Relaxed point defects in PIn2As (R3m)

Each is one defect in a periodic cell, named by the atoms that it adds and removes. Nearby atoms may have rearranged, and its site needn't be the most stable one. Unless it was free, the lattice is the bulk crystal's, which may come from another functional.

In in place of one As atom (As11In25P12, charge -2), loosely relaxed in r2SCAN:
48
Lattice="-8.4936 2.4519 -6.9368 -2.1234 -8.5817 -6.9368 -10.6171 1.226 6.9368" pbc="T T T"
In -10.72 -6.196 -11.249
As -10.586 -3.724 -10.393
In -14.885 -3.665 -7.815
In -10.621 -3.699 -7.755
In -6.314 -3.646 -7.795
In -4.229 -7.372 -7.736
In -8.498 0.022 -7.739
P -12.786 -4.899 -7.018
P -8.434 -4.87 -7.037
P -16.953 -4.895 -6.869
P -10.619 -1.242 -6.944
P -8.52 2.435 -6.842
In -8.458 -4.879 -4.477
In -12.759 -5.011 -4.448
In -4.174 -4.914 -4.391
In -10.628 -1.301 -4.375
In -14.767 -1.174 -4.381
In -6.338 -1.16 -4.393
In -12.806 2.481 -4.373
In -16.982 -4.877 -4.336
In -19.09 -1.235 -4.34
As -6.315 -6.085 -3.521
As -12.749 -2.538 -3.49
As -4.257 -2.46 -3.47
As -16.916 -2.408 -3.487
As -8.425 -2.422 -3.521
As -10.727 1.159 -3.46
As -14.934 1.256 -3.49
As -6.389 1.273 -3.453
As -14.916 -6.144 -3.433
In -10.56 -6.102 -3.4
In -8.491 -2.48 -0.878
In -12.692 -2.466 -0.848
In -4.244 -2.452 -0.827
In -10.631 1.212 -0.83
In -6.386 1.231 -0.816
In -14.848 1.273 -0.848
In -10.623 -6.137 -0.735
P -8.507 -0.045 -0.079
P -14.828 -3.676 -0.016
P -6.36 -3.674 -0.021
P -16.966 0.028 -0.017
P -12.756 -0.01 -0.003
P -4.26 0.003 -0.005
P -10.591 -3.655 0.064
In -8.59 0.029 2.494
In -12.753 -0.007 2.571
As -10.656 -1.267 3.502

In in place of one As atom (As11In25P12, charge -1, atomic moments summing to 0.6 μB), loosely relaxed in r2SCAN:
48
Lattice="-8.4936 2.4519 -6.9368 -2.1234 -8.5817 -6.9368 -10.6171 1.226 6.9368" pbc="T T T"
P -10.628 -6.137 -13.765
In -10.651 -6.151 -11.236
As -10.625 -3.665 -10.409
In -14.917 -3.673 -7.795
In -10.652 -3.668 -7.784
In -6.333 -3.656 -7.805
In -4.214 -7.376 -7.731
In -8.493 0.038 -7.732
P -8.482 -4.897 -7.096
P -12.792 -4.887 -7.033
P -10.618 -1.225 -6.951
P -16.955 -4.923 -6.846
In -8.447 -4.876 -4.575
In -12.704 -4.869 -4.48
In -4.244 -4.905 -4.401
In -14.836 -1.215 -4.393
In -10.641 -1.244 -4.386
In -6.367 -1.228 -4.401
In -12.77 2.441 -4.385
In -16.932 -4.926 -4.312
In -19.101 -1.168 -4.317
As -6.393 -6.119 -3.512
As -12.764 -2.455 -3.469
As -8.496 -2.476 -3.511
As -4.253 -2.458 -3.466
As -16.969 -2.442 -3.489
As -14.875 1.2 -3.469
As -6.363 1.209 -3.473
As -14.811 -6.136 -3.432
As -10.664 1.199 -3.447
In -10.6 -6.124 -3.347
In -8.514 -2.503 -0.858
In -12.718 -2.466 -0.825
In -4.251 -2.456 -0.824
In -14.861 1.249 -0.823
In -10.636 1.213 -0.814
In -6.378 1.19 -0.848
In -10.603 -6.127 -0.665
P -8.502 -0.055 -0.096
P -14.86 -3.682 -0.019
P -6.374 -3.682 -0.027
P -16.987 0.004 -0.019
P -12.757 -0.012 0.005
P -4.248 -0.004 -0.013
P -10.616 -3.645 0.086
In -8.438 0.008 2.457
In -12.734 0 2.568
As -10.591 -1.18 3.504

As in place of one In atom (As25In47P24, charge +2), relaxed in r2SCAN:
96
Lattice="4.2468 -12.2595 -6.9368 8.4936 -9.8076 6.9368 -10.6171 -11.0336 0" pbc="T T T"
P 4.244 -12.269 -6.749
In -2.124 -23.237 -4.413
In -4.205 -19.647 -4.417
In 0.033 -19.585 -4.391
In -2.134 -15.967 -4.395
In 2.169 -15.97 -4.433
In 6.325 -15.984 -4.425
As 4.244 -12.267 -4.372
In -0.007 -12.22 -4.436
In 2.068 -8.609 -4.429
As -2.139 -28.172 -3.476
As -0.058 -24.528 -3.453
As -4.269 -17.206 -3.457
As 0.023 -17.119 -3.456
As -2.076 -13.511 -3.469
As 2.227 -13.431 -3.531
As 6.267 -13.435 -3.522
As 4.238 -9.926 -3.518
As -0.026 -9.808 -3.455
As 2.143 -6.167 -3.472
As -2.095 -20.816 -3.439
As 2.117 -20.848 -3.448
As 4.24 -17.195 -3.446
In 2.123 -28.175 -0.843
In -0.012 -24.513 -0.813
In 4.239 -24.522 -0.833
In -2.105 -20.835 -0.795
In 2.124 -20.849 -0.81
In 6.348 -20.841 -0.84
In 10.574 -20.821 -0.782
In -4.237 -17.179 -0.818
In 0.01 -17.168 -0.816
In 4.231 -17.192 -0.803
In 8.465 -17.154 -0.833
In -6.35 -13.504 -0.832
In -2.116 -13.49 -0.831
In 2.164 -13.465 -0.799
In 6.318 -13.465 -0.787
In 4.244 -9.865 -0.787
In -4.235 -9.805 -0.826
In -0.025 -9.811 -0.813
In -2.13 -6.157 -0.84
In 2.123 -6.169 -0.831
In 0.001 -2.511 -0.784
P 0.028 -14.7 -0.05
P -0.007 -29.402 -0.032
P 4.241 -29.409 -0.018
P 6.357 -25.75 -0.01
P 2.114 -25.738 -0.011
P -4.234 -22.062 0.013
P 0.002 -22.071 0.014
P 4.248 -22.076 -0.009
P 8.477 -22.08 -0.033
P -2.115 -18.387 0.009
P 2.11 -18.403 0.02
P 6.366 -18.397 -0.014
P -8.479 -14.737 -0.026
P -4.235 -14.724 -0.015
P 4.239 -14.734 -0.004
P 8.462 -14.692 -0.028
P -6.357 -11.048 -0.014
P -2.132 -11.047 -0.003
P 2.104 -11.031 -0.006
P -4.254 -7.357 -0.008
P -0.007 -7.362 -0.012
P 4.257 -7.391 -0.027
P -2.14 -3.694 -0.031
In 2.128 -25.751 2.542
In 4.284 -22.073 2.545
In 6.344 -18.386 2.539
In -4.245 -14.712 2.539
In 0.016 -14.699 2.524
In -0.008 -7.389 2.542
In 0.024 -22.077 2.571
In -2.116 -18.382 2.569
In 2.108 -18.41 2.583
In 4.24 -14.721 2.563
In 8.491 -14.721 2.553
In -2.164 -11.036 2.555
In 2.102 -11.04 2.562
In 6.37 -11.043 2.582
In 4.247 -7.369 2.554
As -2.108 -23.284 3.511
As 2.156 -23.303 3.472
As -0.028 -19.639 3.528
As 4.245 -19.626 3.479
As -2.114 -15.921 3.458
As 2.116 -15.946 3.466
As 6.37 -15.94 3.465
As -0.03 -12.256 3.465
As 4.235 -12.263 3.465
As 2.124 -8.584 3.464
As 6.391 -8.586 3.512
In 2.131 -15.933 6.101
In 4.224 -12.277 6.098
In 0.037 -19.599 6.167

P in place of one In atom (As24In47P25, charge +2), relaxed in r2SCAN:
96
Lattice="4.2468 -12.2595 -6.9368 8.4936 -9.8076 6.9368 -10.6171 -11.0336 0" pbc="T T T"
P 4.238 -12.274 -6.627
In -2.155 -23.237 -4.403
In -4.223 -19.676 -4.408
In 0.032 -19.578 -4.383
In -2.141 -15.979 -4.388
In 6.309 -15.965 -4.412
In 2.179 -15.949 -4.425
P 4.237 -12.272 -4.383
In 0.012 -12.226 -4.43
In 2.074 -8.637 -4.423
As 2.311 -13.381 -3.561
As 6.172 -13.384 -3.551
As -4.278 -17.228 -3.453
As 8.462 -17.138 -3.474
As -2.065 -13.52 -3.466
As 4.232 -10.035 -3.55
As 2.139 -6.188 -3.47
As -0.086 -24.533 -3.447
As 2.108 -20.854 -3.439
As -2.097 -20.815 -3.43
As 4.234 -17.199 -3.437
As 0.029 -17.108 -3.45
As -0.033 -9.816 -3.45
In 2.117 -28.179 -0.84
In -0.023 -24.52 -0.808
In 4.232 -24.529 -0.83
In 2.115 -20.857 -0.799
In -2.109 -20.84 -0.785
In 6.342 -20.849 -0.836
In -4.243 -17.187 -0.813
In 0.004 -17.173 -0.809
In 4.218 -17.204 -0.792
In 8.454 -17.158 -0.829
In -6.353 -13.511 -0.824
In -2.118 -13.495 -0.828
In 2.172 -13.461 -0.814
In 6.297 -13.463 -0.796
In 4.24 -9.886 -0.799
In -4.243 -9.81 -0.817
In -0.032 -9.814 -0.808
In -2.137 -6.161 -0.835
In 2.12 -6.175 -0.826
In -0.003 -2.512 -0.75
In 10.573 -20.826 -0.75
P 0.033 -14.699 -0.059
P -0.013 -29.403 -0.026
P 4.232 -29.415 -0.009
P 6.349 -25.758 -0.005
P 2.106 -25.743 -0.006
P -0.005 -22.079 0.026
P 4.243 -22.084 -0.003
P 8.47 -22.089 -0.026
P -2.121 -18.393 0.019
P 2.098 -18.413 0.037
P 6.358 -18.406 -0.008
P -4.236 -14.731 -0.01
P 4.231 -14.744 0
P 8.444 -14.692 -0.029
P -6.364 -11.055 -0.004
P -2.14 -11.052 0.002
P 2.098 -11.034 -0.004
P 6.379 -11.034 0.023
P -4.261 -7.359 -0.001
P -0.013 -7.364 -0.006
P 4.253 -7.409 -0.029
P -2.149 -3.699 -0.021
P 2.136 -3.71 -0.014
In 2.123 -25.764 2.548
In 6.332 -18.397 2.545
In -4.254 -14.718 2.544
In 0.01 -14.704 2.519
In -0.017 -7.392 2.549
In 0.014 -22.095 2.585
In 4.286 -22.085 2.552
In -2.13 -18.393 2.58
In 2.083 -18.431 2.603
In 4.227 -14.734 2.567
In 8.482 -14.729 2.56
In 6.361 -11.052 2.596
In -2.185 -11.042 2.56
In 2.09 -11.048 2.565
In 4.24 -7.376 2.56
As 2.156 -23.315 3.48
As 4.234 -19.638 3.487
As 2.102 -15.959 3.47
As -2.12 -15.927 3.458
As 6.36 -15.95 3.468
As -0.046 -12.263 3.466
As 4.222 -12.274 3.469
As 8.5 -12.26 3.537
As 2.116 -8.592 3.467
As 6.383 -8.596 3.537
As -0.05 -19.658 3.556
In 2.121 -15.94 6.106
In 4.216 -12.285 6.102
In 0.022 -19.611 6.2
